Relaxed point defects in AgVRb2Te4 (Fddd)

Each is one defect in a periodic cell, named by the atoms that it adds and removes. Nearby atoms may have rearranged, and its site needn't be the most stable one. Unless it was free, the lattice is the bulk crystal's, which may come from another functional.

One Ag vacancy (Ag7Rb16Te32V8), relaxed in r2SCAN+rVV10:
63
Lattice="12.606 0 0 0 14.3326 0 0 -21.4989 12.6405" pbc="T T T"
Rb 2.338 -1.727 1.48
Rb 8.715 -1.739 1.477
Rb 5.466 5.323 1.477
Rb 11.844 5.31 1.48
Te 5.342 0.296 1.647
Te 8.84 3.287 1.647
Te 11.734 0.447 1.743
Te 2.447 3.136 1.743
Te 2.167 7.469 1.662
Te 8.465 7.466 1.66
Te 5.717 10.45 1.66
Te 12.015 10.447 1.662
V 0.788 -5.375 3.16
Ag 3.944 -5.375 3.16
V 7.091 -5.375 3.16
Ag 10.238 -5.375 3.16
V 3.959 1.792 3.16
Ag 7.091 1.792 3.16
V 10.223 1.792 3.16
Te 2.447 0.447 4.577
Te 11.734 3.136 4.577
Te 5.717 -6.867 4.66
Te 12.015 -6.863 4.658
Te 2.167 -3.886 4.658
Te 8.465 -3.883 4.66
Te 8.84 0.296 4.673
Te 5.342 3.287 4.673
Rb 5.466 -1.739 4.844
Rb 11.844 -1.727 4.84
Rb 2.338 5.31 4.84
Rb 8.715 5.323 4.844
Rb 3.922 -12.561 7.759
Rb 10.26 -12.521 7.759
Rb 0.788 -5.375 7.793
Rb 7.091 -5.375 7.791
Te 0.976 -10.442 7.981
Te 7.284 -10.443 7.983
Te 3.74 -7.48 7.971
Te 10.045 -7.473 7.975
Te 4.137 -3.276 7.975
Te 10.442 -3.27 7.971
Te 0.6 -0.308 7.981
Te 6.898 -0.307 7.983
Ag 2.372 -16.124 9.48
V 5.517 -16.124 9.48
Ag 8.673 -16.124 9.48
V 11.823 -16.124 9.48
V 2.359 -8.958 9.48
Ag 5.509 -8.958 9.48
V 8.665 -8.958 9.48
Ag 11.81 -8.958 9.48
Te 0.6 -17.608 10.98
Te 6.898 -17.609 10.978
Te 4.137 -14.64 10.985
Te 10.442 -14.646 10.99
Te 3.74 -10.436 10.99
Te 10.045 -10.442 10.985
Te 0.976 -7.474 10.98
Te 7.284 -7.473 10.978
Rb 0.788 -12.541 11.168
Rb 7.091 -12.541 11.17
Rb 3.922 -5.354 11.202
Rb 10.26 -5.395 11.202
